Relaxed structures from a DFT study of atomic Cl adsorbed on Si-terminated Mo3Si(110) precovered with 3.0 C6H6 per nm²

They can include metastable forms and reference structures, such as a clean host or a free molecule. Learned potentials proposed many of the starting structures, and made any amorphous part.

A slab (C36ClH36Mo72Si36), relaxed in rev-vdW-DF2 with the first 48 atoms held:
181
Lattice="14.6733 0 0 -4.8911 13.8341 0 0 0 27.5" pbc="T T F"
Si 7.337 0 6
Si 3.261 1.153 6
Si -0.815 2.306 6
Si 9.782 3.459 6
Si 5.706 4.611 6
Si 1.63 5.764 6
Si -2.446 6.917 6
Si 8.152 8.07 6
Si 4.076 9.223 6
Si 0 10.376 6
Si -4.076 11.528 6
Si 6.522 12.681 6
Mo 0.815 0.288 6.865
Mo 9.782 0.865 6.865
Mo 7.337 2.594 6.865
Mo 1.63 3.17 6.865
Mo -0.815 4.9 6.865
Mo 8.152 5.476 6.865
Mo 5.706 7.205 6.865
Mo 0 7.782 6.865
Mo -2.446 9.511 6.865
Mo 6.521 10.087 6.865
Mo 4.076 11.817 6.865
Mo -1.63 12.393 6.865
Mo 5.299 0.576 7.729
Mo 12.635 0.576 7.729
Mo 4.484 2.882 7.729
Mo 11.82 2.882 7.729
Mo 3.668 5.188 7.729
Mo 11.005 5.188 7.729
Mo 2.853 7.493 7.729
Mo 10.19 7.493 7.729
Mo 2.038 9.799 7.729
Mo 9.375 9.799 7.729
Mo 1.223 12.105 7.729
Mo 8.559 12.105 7.729
Mo 8.152 0.288 8.594
Mo 2.446 0.865 8.594
Mo 0 2.594 8.594
Mo 8.967 3.17 8.594
Mo 6.522 4.9 8.594
Mo 0.815 5.476 8.594
Mo -1.63 7.205 8.594
Mo 7.337 7.782 8.594
Mo 4.891 9.511 8.594
Mo -0.815 10.087 8.594
Mo -3.261 11.817 8.594
Mo 5.706 12.393 8.594
Si 0.015 0.011 9.435
Si 10.593 1.152 9.444
Si 6.536 2.311 9.436
Si 2.432 3.453 9.433
Si -1.612 4.613 9.436
Si 8.957 5.757 9.445
Si 4.908 6.924 9.438
Si 0.805 8.067 9.439
Si -3.245 9.224 9.438
Si 7.32 10.372 9.443
Si 3.276 11.532 9.441
Si -0.828 12.677 9.435
Mo 4.175 1.476 10.318
Mo 12.935 1.978 10.325
Mo 10.697 3.754 10.314
Mo 4.796 4.289 10.319
Mo 2.546 6.091 10.31
Mo 11.314 6.593 10.322
Mo 9.065 8.39 10.316
Mo 3.162 8.898 10.324
Mo 0.915 10.696 10.318
Mo 9.685 11.205 10.305
Mo 7.421 13.03 10.314
Mo 1.538 13.51 10.304
Mo -2.036 10.954 11.148
Mo 1.23 1.732 11.152
Mo 8.567 1.73 11.172
Mo 0.42 4.036 11.154
Mo 7.74 4.034 11.156
Mo -0.397 6.344 11.153
Mo 6.932 6.341 11.162
Mo -1.218 8.646 11.161
Mo 6.112 8.646 11.161
Mo 5.294 10.951 11.156
Mo -2.847 13.258 11.158
Mo 4.495 13.263 11.171
Mo 5.779 2.04 12.112
Mo 3.191 3.716 12.108
Mo 12.32 4.35 12.079
Mo 9.709 6.027 12.146
Mo 4.137 6.649 12.115
Mo 1.557 8.323 12.135
Mo 10.681 8.971 12.114
Mo 8.11 10.649 12.12
Mo 2.518 11.274 12.121
Mo -0.054 12.951 12.107
Mo 9.059 13.58 12.084
Mo 11.237 1.375 12.292
Si 3.34 1.175 12.69
Si 13.764 2.277 12.67
Si 9.854 3.511 12.668
Si 5.631 4.584 12.692
Si 1.711 5.778 12.679
Si 12.156 6.879 12.683
Si 8.23 8.116 12.677
Si 3.996 9.196 12.688
Si 0.08 10.411 12.675
Si 10.532 11.512 12.675
Si 6.623 12.672 12.672
Si 2.37 13.811 12.675
H 9.58 6.446 14.703
H 5.897 10.623 14.749
Cl 11.097 1.239 14.752
H 1.227 2.421 14.75
H 7.131 6.129 14.959
H -1.699 11.754 15.026
H -0.63 7.166 15.105
H 5.999 8.172 15.079
H -1.77 9.266 15.084
C 9.196 5.631 15.337
H 4.377 12.904 15.278
H 8.295 1.332 15.405
C 0.394 6.991 15.445
H 0.95 9.079 15.359
C -2.645 9.844 15.394
C -2.601 11.242 15.368
C 7.818 5.48 15.506
C 3.32 13.013 15.525
C 7.657 0.464 15.589
H 0.124 4.851 15.63
C 1.284 8.062 15.575
C 0.817 5.689 15.733
H 2.966 10.895 15.742
C -3.723 11.984 15.747
H -3.691 13.075 15.72
H 13.687 1.847 15.757
C 1.177 1.981 15.75
H 11.164 4.894 15.844
H 10.832 8.099 15.838
C 10.864 9.19 15.803
C 6.046 10.219 15.755
C 2.523 11.892 15.774
C 6.302 0.623 15.895
H 5.869 1.626 15.933
C 6.107 8.836 15.942
H 3.32 1.968 16.004
C 10.088 4.79 16.006
C 2.598 7.83 15.996
H 3.3 8.66 16.098
C 1.168 12.057 16.075
C 0.61 13.337 16.13
C 2.129 5.463 16.157
C 9.741 9.934 16.188
C 9.786 11.326 16.16
C -0.062 1.665 16.314
C 3.018 6.533 16.285
H 0.54 11.186 16.278
H 2.454 4.447 16.388
C 7.33 4.491 16.361
H 8.908 11.908 16.447
H -0.45 13.458 16.36
C 2.354 1.725 16.457
H 6.251 4.369 16.491
H 8.83 9.422 16.504
H 4.045 6.357 16.616
H 6.154 12.162 16.694
C 6.189 11.08 16.845
C 9.598 3.804 16.863
C 8.22 3.658 17.044
C 6.311 8.312 17.221
H 10.292 3.137 17.378
H 6.382 7.232 17.367
C -0.119 1.094 17.587
C 2.295 1.156 17.731
H 7.839 2.883 17.71
H 13.586 0.842 18.025
C 6.386 10.556 18.124
C 1.057 0.841 18.296
H 3.215 0.954 18.285
C 6.447 9.173 18.312
H 6.499 11.227 18.977
H 1.011 0.39 19.289
H 6.608 8.764 19.311

A slab (C36ClH36Mo72Si36), relaxed in rev-vdW-DF2 with the first 48 atoms held:
181
Lattice="14.6733 0 0 -4.8911 13.8341 0 0 0 27.5" pbc="T T F"
Si 7.337 0 6
Si 3.261 1.153 6
Si -0.815 2.306 6
Si 9.782 3.459 6
Si 5.706 4.611 6
Si 1.63 5.764 6
Si -2.446 6.917 6
Si 8.152 8.07 6
Si 4.076 9.223 6
Si 0 10.376 6
Si -4.076 11.528 6
Si 6.522 12.681 6
Mo 0.815 0.288 6.865
Mo 9.782 0.865 6.865
Mo 7.337 2.594 6.865
Mo 1.63 3.17 6.865
Mo -0.815 4.9 6.865
Mo 8.152 5.476 6.865
Mo 5.706 7.205 6.865
Mo 0 7.782 6.865
Mo -2.446 9.511 6.865
Mo 6.521 10.087 6.865
Mo 4.076 11.817 6.865
Mo -1.63 12.393 6.865
Mo 5.299 0.576 7.729
Mo 12.635 0.576 7.729
Mo 4.484 2.882 7.729
Mo 11.82 2.882 7.729
Mo 3.668 5.188 7.729
Mo 11.005 5.188 7.729
Mo 2.853 7.493 7.729
Mo 10.19 7.493 7.729
Mo 2.038 9.799 7.729
Mo 9.375 9.799 7.729
Mo 1.223 12.105 7.729
Mo 8.559 12.105 7.729
Mo 8.152 0.288 8.594
Mo 2.446 0.865 8.594
Mo 0 2.594 8.594
Mo 8.967 3.17 8.594
Mo 6.522 4.9 8.594
Mo 0.815 5.476 8.594
Mo -1.63 7.205 8.594
Mo 7.337 7.782 8.594
Mo 4.891 9.511 8.594
Mo -0.815 10.087 8.594
Mo -3.261 11.817 8.594
Mo 5.706 12.393 8.594
Si 0.014 0.005 9.441
Si 10.592 1.151 9.447
Si 6.533 2.312 9.435
Si 2.433 3.453 9.441
Si -1.617 4.616 9.438
Si 8.952 5.758 9.437
Si 4.912 6.924 9.44
Si 0.801 8.068 9.437
Si -3.245 9.225 9.44
Si 7.317 10.369 9.444
Si 3.272 11.528 9.436
Si -0.832 12.678 9.432
Mo 4.171 1.482 10.325
Mo 12.946 1.993 10.32
Mo 10.697 3.765 10.328
Mo 4.792 4.29 10.317
Mo 2.545 6.09 10.299
Mo 11.317 6.591 10.313
Mo 9.066 8.392 10.316
Mo 3.168 8.907 10.319
Mo 0.908 10.702 10.325
Mo 9.687 11.198 10.308
Mo 7.422 13.008 10.32
Mo 1.529 13.515 10.313
Mo 4.469 13.252 11.132
Mo 1.229 1.736 11.164
Mo 8.556 1.728 11.157
Mo 0.411 4.034 11.157
Mo 7.742 4.032 11.155
Mo -0.407 6.34 11.16
Mo 6.932 6.343 11.161
Mo -1.225 8.645 11.162
Mo 6.118 8.651 11.166
Mo -2.038 10.953 11.161
Mo 5.293 10.956 11.177
Mo -2.843 13.262 11.161
Mo 11.265 1.404 12.133
Mo 5.781 2.05 12.12
Mo 3.183 3.736 12.133
Mo 12.305 4.346 12.119
Mo 9.716 6.022 12.108
Mo 4.13 6.656 12.108
Mo 1.553 8.337 12.105
Mo 10.668 8.953 12.123
Mo 8.093 10.648 12.123
Mo 2.512 11.266 12.123
Mo -0.071 12.946 12.105
Mo 9.064 13.574 12.056
Si 3.342 1.184 12.698
Si 13.76 2.269 12.695
Si 9.851 3.491 12.701
Si 5.623 4.599 12.671
Si 1.703 5.807 12.659
Si 12.155 6.871 12.682
Si 8.234 8.094 12.685
Si 3.987 9.19 12.695
Si 0.071 10.405 12.696
Si 10.519 11.504 12.67
Si 6.592 12.67 12.717
Si 2.374 13.813 12.674
Cl 10.938 0.114 14.521
H 6.27 10.073 14.568
H -3.123 9.717 14.835
H 1.248 3.228 14.999
H 6.017 7.652 15.046
H 7.487 4.693 15.099
H 2.058 12.305 15.115
H 5.791 2.871 15.245
H -0.004 5.369 15.2
C 1.766 4.132 15.326
C 1.063 5.341 15.434
H -0.987 8.604 15.421
C 11.535 8.809 15.448
H 3.668 3.144 15.544
C 6.556 9.682 15.549
H 8.678 13.364 15.496
C 7.739 3.743 15.579
C 3.13 4.091 15.617
C 6.792 2.719 15.656
H 9.38 8.776 15.652
C 1.731 6.502 15.836
C -1.931 8.188 15.786
C 6.406 8.319 15.821
H 9.927 11.235 15.824
H 1.195 7.45 15.916
C 10.323 8.287 15.907
C 2.126 11.547 15.9
C 9.699 13.38 15.885
H 9.772 4.333 16.01
C 3.799 5.258 16.003
H -0.012 11.269 16.011
H 4.282 11.612 15.976
H -0.054 1.689 16.104
C 9.026 3.539 16.085
C 3.102 6.462 16.112
C -4.266 12.187 16.058
C 0.512 0.762 16.221
C 7.125 1.497 16.245
H 4.869 5.222 16.22
H 6.383 0.696 16.299
H 7.17 11.608 16.31
H 3.621 7.376 16.406
C 0.961 10.968 16.408
C 3.375 11.159 16.385
C 7.057 10.543 16.527
C -2.958 12.214 16.546
C -1.939 7.045 16.587
C 1.818 0.789 16.716
C 9.357 2.317 16.675
C 10.317 7.126 16.681
H -2.412 11.278 16.686
C 8.408 1.297 16.757
H -1.001 6.572 16.88
C -2.359 13.433 16.869
H 2.275 1.739 16.997
C 11.521 6.505 17.02
H 9.369 6.711 17.026
H 10.366 2.154 17.06
C 6.746 7.821 17.081
H 8.669 0.338 17.209
H 6.626 6.757 17.301
H -1.337 13.454 17.256
C 1.046 10.005 17.415
C 3.462 10.19 17.387
H 11.515 5.601 17.633
H 0.137 9.554 17.821
H 4.44 9.882 17.764
C 7.408 10.042 17.783
C 2.298 9.617 17.904
C 7.247 8.683 18.061
H 7.809 10.713 18.545
H 2.364 8.862 18.69
H 7.52 8.291 19.043

A slab (C36ClH36Mo72Si36), relaxed in rev-vdW-DF2 with the first 48 atoms held:
181
Lattice="14.6733 0 0 -4.8911 13.8341 0 0 0 27.5" pbc="T T F"
Si 7.337 0 6
Si 3.261 1.153 6
Si -0.815 2.306 6
Si 9.782 3.459 6
Si 5.706 4.611 6
Si 1.63 5.764 6
Si -2.446 6.917 6
Si 8.152 8.07 6
Si 4.076 9.223 6
Si 0 10.376 6
Si -4.076 11.528 6
Si 6.522 12.681 6
Mo 0.815 0.288 6.865
Mo 9.782 0.865 6.865
Mo 7.337 2.594 6.865
Mo 1.63 3.17 6.865
Mo -0.815 4.9 6.865
Mo 8.152 5.476 6.865
Mo 5.706 7.205 6.865
Mo 0 7.782 6.865
Mo -2.446 9.511 6.865
Mo 6.521 10.087 6.865
Mo 4.076 11.817 6.865
Mo -1.63 12.393 6.865
Mo 5.299 0.576 7.729
Mo 12.635 0.576 7.729
Mo 4.484 2.882 7.729
Mo 11.82 2.882 7.729
Mo 3.668 5.188 7.729
Mo 11.005 5.188 7.729
Mo 2.853 7.493 7.729
Mo 10.19 7.493 7.729
Mo 2.038 9.799 7.729
Mo 9.375 9.799 7.729
Mo 1.223 12.105 7.729
Mo 8.559 12.105 7.729
Mo 8.152 0.288 8.594
Mo 2.446 0.865 8.594
Mo 0 2.594 8.594
Mo 8.967 3.17 8.594
Mo 6.522 4.9 8.594
Mo 0.815 5.476 8.594
Mo -1.63 7.205 8.594
Mo 7.337 7.782 8.594
Mo 4.891 9.511 8.594
Mo -0.815 10.087 8.594
Mo -3.261 11.817 8.594
Mo 5.706 12.393 8.594
Si 0.013 0.006 9.441
Si 10.583 1.152 9.444
Si 6.536 2.313 9.437
Si 2.432 3.455 9.436
Si -1.614 4.622 9.44
Si 8.963 5.763 9.443
Si 4.905 6.92 9.442
Si 0.799 8.061 9.434
Si -3.242 9.223 9.438
Si 7.323 10.366 9.442
Si 3.278 11.534 9.436
Si -0.831 12.676 9.434
Mo 4.174 1.476 10.32
Mo 12.945 1.982 10.318
Mo 10.683 3.808 10.314
Mo 4.799 4.295 10.317
Mo 2.551 6.088 10.327
Mo 11.304 6.589 10.331
Mo 9.071 8.362 10.315
Mo 3.168 8.896 10.307
Mo 0.915 10.701 10.308
Mo 9.685 11.206 10.307
Mo 7.436 13.005 10.317
Mo 1.534 13.512 10.311
Mo 1.222 1.729 11.162
Mo 8.554 1.724 11.156
Mo 0.415 4.036 11.156
Mo 7.757 4.039 11.17
Mo -0.401 6.344 11.156
Mo 6.941 6.344 11.17
Mo -1.215 8.648 11.154
Mo 6.106 8.642 11.158
Mo -2.031 10.954 11.162
Mo 5.299 10.952 11.159
Mo -2.853 13.256 11.157
Mo 4.483 13.256 11.158
Mo 11.344 1.413 12.124
Mo 5.782 2.035 12.112
Mo 3.187 3.719 12.103
Mo 12.311 4.354 12.095
Mo 1.556 8.337 12.089
Mo 10.68 8.962 12.092
Mo 8.099 10.644 12.115
Mo 2.51 11.264 12.109
Mo -0.06 12.944 12.106
Mo 9.044 13.566 12.13
Mo 4.155 6.659 12.153
Mo 9.599 5.989 12.297
Si 3.338 1.177 12.684
Si 13.78 2.283 12.68
Si 9.871 3.452 12.667
Si 5.637 4.572 12.677
Si 1.715 5.798 12.692
Si 12.136 6.89 12.679
Si 8.213 8.137 12.674
Si 3.996 9.21 12.675
Si 0.087 10.404 12.681
Si 10.526 11.49 12.676
Si 6.604 12.699 12.679
Si 2.375 13.802 12.689
H -0.503 5.254 14.606
Cl 9.434 5.935 14.754
H 1.199 0.588 14.939
H -1.647 9.969 14.941
H -2.43 12.302 15.304
H 11.352 1.311 15.432
H 4.38 3.124 15.375
H 1.464 3.953 15.403
H 4.116 5.84 15.364
H 6.625 5.982 15.375
C -4.193 13.554 15.375
C -0.605 4.585 15.466
C 4.616 6.804 15.486
C 6.014 6.879 15.503
H 5.425 12.869 15.479
H 13.492 0.744 15.605
H 3.7 0.751 15.557
C 10.274 1.196 15.575
H -1.431 7.578 15.558
H 2.762 7.906 15.647
C -3.485 12.363 15.586
C 4.805 13.759 15.614
C 9.473 2.334 15.729
H 9.92 3.331 15.704
C 3.852 7.963 15.657
C 6.645 8.113 15.676
H 7.736 8.158 15.695
C -0.901 9.669 15.682
C 9.136 13.638 15.74
H 11.971 5.033 15.756
C 4.485 9.2 15.824
C 5.881 9.274 15.827
H 2.974 12.63 15.836
C 3.428 13.624 15.807
C 8.096 2.199 15.918
C 0.502 3.86 15.917
H 6.376 10.241 15.938
C 7.519 0.928 15.961
H 7.472 3.089 16.031
C -0.782 8.321 16.029
H 3.883 10.102 15.954
H -0.157 11.677 16.003
H 6.444 0.824 16.116
C 12.836 4.465 16.112
C 10.551 11.262 16.162
H -3.569 10.338 16.335
C -0.074 10.623 16.282
C 8.498 12.533 16.314
C 4.207 2.685 16.363
C 3.824 1.346 16.466
C 9.203 11.348 16.523
H 7.451 12.609 16.617
C 0.381 3.018 17.023
C 0.161 7.925 16.979
H 8.709 10.488 16.98
C 12.713 3.615 17.214
H 0.252 6.87 17.248
C 0.869 10.228 17.233
H 1.246 2.454 17.379
H 4.677 4.499 17.442
C 4.377 3.452 17.517
C 0.984 8.88 17.582
C 3.607 0.771 17.719
C -0.853 2.896 17.67
H 11.751 3.515 17.721
H 1.511 10.973 17.708
H -1.593 13.56 17.796
H 1.723 8.572 18.324
H 13.723 2.233 18.532
C 4.163 2.877 18.772
C 3.779 1.538 18.873
H 4.297 3.475 19.674
H 3.611 1.092 19.854

A slab (C36H36Mo72Si36), relaxed in rev-vdW-DF2 with the first 48 atoms held:
180
Lattice="14.6733 0 0 -4.8911 13.8341 0 0 0 27.5" pbc="T T F"
Si 7.337 0 6
Si 3.261 1.153 6
Si -0.815 2.306 6
Si 9.782 3.459 6
Si 5.706 4.611 6
Si 1.63 5.764 6
Si -2.446 6.917 6
Si 8.152 8.07 6
Si 4.076 9.223 6
Si 0 10.376 6
Si -4.076 11.528 6
Si 6.522 12.681 6
Mo 0.815 0.288 6.865
Mo 9.782 0.865 6.865
Mo 7.337 2.594 6.865
Mo 1.63 3.17 6.865
Mo -0.815 4.9 6.865
Mo 8.152 5.476 6.865
Mo 5.706 7.205 6.865
Mo 0 7.782 6.865
Mo -2.446 9.511 6.865
Mo 6.521 10.087 6.865
Mo 4.076 11.817 6.865
Mo -1.63 12.393 6.865
Mo 5.299 0.576 7.729
Mo 12.635 0.576 7.729
Mo 4.484 2.882 7.729
Mo 11.82 2.882 7.729
Mo 3.668 5.188 7.729
Mo 11.005 5.188 7.729
Mo 2.853 7.493 7.729
Mo 10.19 7.493 7.729
Mo 2.038 9.799 7.729
Mo 9.375 9.799 7.729
Mo 1.223 12.105 7.729
Mo 8.559 12.105 7.729
Mo 8.152 0.288 8.594
Mo 2.446 0.865 8.594
Mo 0 2.594 8.594
Mo 8.967 3.17 8.594
Mo 6.522 4.9 8.594
Mo 0.815 5.476 8.594
Mo -1.63 7.205 8.594
Mo 7.337 7.782 8.594
Mo 4.891 9.511 8.594
Mo -0.815 10.087 8.594
Mo -3.261 11.817 8.594
Mo 5.706 12.393 8.594
Si 0.013 0.003 9.436
Si 10.582 1.146 9.436
Si 6.536 2.31 9.436
Si 2.433 3.454 9.435
Si -1.614 4.617 9.435
Si 8.951 5.762 9.44
Si 4.908 6.923 9.438
Si 0.8 8.067 9.438
Si -3.248 9.226 9.441
Si 7.32 10.369 9.439
Si 3.274 11.53 9.442
Si -0.831 12.675 9.436
Mo 4.173 1.476 10.318
Mo 12.947 1.981 10.316
Mo 10.694 3.784 10.305
Mo 4.796 4.29 10.323
Mo 2.542 6.088 10.312
Mo 11.313 6.598 10.318
Mo 9.066 8.395 10.325
Mo 3.162 8.899 10.32
Mo 0.914 10.697 10.323
Mo 9.687 11.202 10.315
Mo 7.431 13.001 10.324
Mo 1.535 13.507 10.311
Mo 1.223 1.729 11.155
Mo 8.56 1.729 11.163
Mo 0.41 4.035 11.158
Mo 7.745 4.035 11.158
Mo -0.406 6.339 11.151
Mo 6.93 6.34 11.164
Mo -1.225 8.646 11.162
Mo 6.114 8.646 11.16
Mo -2.04 10.952 11.155
Mo 5.295 10.951 11.166
Mo -2.856 13.258 11.161
Mo 4.481 13.255 11.161
Mo 11.338 1.413 12.108
Mo 5.781 2.046 12.111
Mo 3.184 3.717 12.111
Mo 12.289 4.343 12.107
Mo 9.707 6.019 12.122
Mo 4.134 6.646 12.115
Mo 1.55 8.32 12.121
Mo 10.675 8.969 12.142
Mo 8.089 10.642 12.114
Mo 2.519 11.271 12.139
Mo -0.065 12.945 12.108
Mo 9.04 13.577 12.112
Si 3.343 1.177 12.682
Si 13.777 2.285 12.681
Si 9.866 3.479 12.67
Si 5.628 4.582 12.696
Si 1.701 5.78 12.681
Si 12.152 6.878 12.676
Si 8.234 8.1 12.687
Si 3.991 9.183 12.679
Si 0.078 10.405 12.684
Si 10.521 11.514 12.682
Si 6.598 12.708 12.698
Si 2.361 13.815 12.676
H 1.169 1.438 14.63
H 6.116 7.264 14.769
H 5.959 9.739 14.806
H -1.734 9.656 14.933
H 4.485 11.821 14.958
H 7.678 4.915 15.086
H -0.898 7.181 15.127
H 8.354 2.545 15.322
H 11.073 8.058 15.283
H -0.405 4.753 15.391
C -2.677 10.006 15.362
H 2.679 10.185 15.43
C 3.538 12.16 15.385
H 9.04 0.392 15.458
C 8.669 4.671 15.475
C 0.081 6.858 15.49
C 10.94 9.109 15.546
H -2.021 12.062 15.535
C 9.054 3.332 15.606
C 0.357 5.497 15.639
H 0.844 8.868 15.645
C 2.516 11.243 15.64
C 1.147 1.48 15.722
H 9.248 6.731 15.72
C 6.113 7.793 15.728
C 6.01 9.186 15.749
C -2.838 11.354 15.7
C 3.345 13.517 15.667
H 13.68 1.733 15.809
C 9.56 5.69 15.816
C 1.067 7.808 15.773
H 3.282 1.235 15.918
C 10.33 3.015 16.08
C 1.618 5.088 16.084
C 9.722 9.557 16.07
C 7.023 0.121 16.2
H 10.636 1.97 16.177
H 1.833 4.025 16.199
C 2.328 7.398 16.216
H 8.886 8.866 16.206
C 1.298 11.685 16.168
C -4.052 11.797 16.23
C 10.839 5.371 16.283
H 6.869 1.179 16.422
C 2.334 1.36 16.449
C -0.069 1.649 16.388
C 11.223 4.035 16.414
C 2.6 6.038 16.373
H 3.106 8.133 16.436
C 9.566 10.899 16.412
H 0.494 10.972 16.369
C 1.106 13.037 16.445
H -4.179 12.847 16.494
H 11.539 6.165 16.554
H 3.587 5.718 16.712
H 12.224 3.792 16.779
H 8.614 11.249 16.816
H 6.293 5.993 16.912
C 6.205 7.082 16.926
H 0.154 13.377 16.859
C 5.986 9.866 16.968
H 5.893 10.954 16.985
C 2.304 1.406 17.844
C -0.098 1.7 17.783
C 6.191 7.763 18.145
C 6.078 9.155 18.167
H 13.626 1.833 18.308
H 3.229 1.31 18.417
C 1.088 1.576 18.511
H 6.267 7.208 19.082
H 6.063 9.687 19.119
H 1.064 1.614 19.601
